Trigonal SrMn2O8 from first principles

This crystal was derived from MgMn2O8 (P-3m1; itself a constructed crystal) by replacing Mg by Sr.

r2SCAN+D3(BJ): meta-GGA DFT (our DFT code), gave the structure
HSE06+D3(BJ): hybrid DFT (our DFT code), at the r2SCAN+D3(BJ) geometry

Computing times, on virtual CPUs of a shared Intel Xeon server
Method | k-points | One run
r2SCAN+D3(BJ) (our DFT code) | 5×5×5 | 51 s on 1 CPU
r2SCAN+D3(BJ) (GPAW) | 5×5×5 | not given
LAK (VASP) | 5×5×5 | not given
HLE17 (VASP) | 5×5×5 | not given
DD-RSH-CAM (our DFT code) | 3×3×3 | 2.3 min on 1 CPU
HSE06+D3(BJ) (our DFT code) | 3×3×3 | 76 s on 1 CPU
One run is the wall time to compute the 11-atom cell from scratch, at fixed geometry with those k-points, plus any analysis of its bands, orbitals and charges, which differs between methods. One run of DD-RSH-CAM (our DFT code) leaves out the run for its permittivity. Semilocal runs correct the energies, forces and stresses of HSE06+D3(BJ) (our DFT code) for a coarse k-mesh, and a single run's time leaves them out.

The cell's proportions changed by 26% as it relaxed. A machine-learned potential finds that this structure, once disturbed, distorts and gains at least 12 meV per atom. The properties listed below are for a state with no moment on Mn. The formation energy's elemental references include antiferromagnetic fcc Mn. The HSE06+D3(BJ) k-mesh is coarse, which can put its gap about 0.05 eV off.

The crystal is trigonal (P-3m1). Its primitive cell in fractional coordinates:
a, b, c = 6.231, 6.231, 4.981 Å; α, β, γ = 90°, 90°, 120°
O 0.3333 0.6667 0.6924
O 0.6667 0.3333 0.3076
O 0.1933 0.8067 0.2719
O 0.8067 0.1933 0.7281
O 0.1933 0.3865 0.2719
O 0.8067 0.6135 0.7281
O 0.6135 0.8067 0.2719
O 0.3865 0.1933 0.7281
Sr 0 0 0
Mn 0.3333 0.6667 0.3764
Mn 0.6667 0.3333 0.6236

Band gap (eV): r2SCAN+D3(BJ) gives 1.92, HSE06+D3(BJ) gives 2.90
Formation energy (eV/atom): r2SCAN+D3(BJ) gives −1.660
Volume per atom (Å³): r2SCAN+D3(BJ) gives 15.23
Harmonic-mean electron mass (m_e): r2SCAN+D3(BJ) gives 1.749, HSE06+D3(BJ) gives 1.640

In r2SCAN+D3(BJ) the gap is nearly direct; the valence edge is mainly O p; the conduction edge is mainly Mn d and O p. The hybrid DD-RSH-CAM in our DFT code disagrees on the band gap, giving 4.76 eV. HLE17 in the program VASP disagrees on the harmonic-mean electron mass, giving 2.291 m_e.

At 0 K, the machine-learned potential PET-OMat-S+D3(BJ) finds it unstable against strain.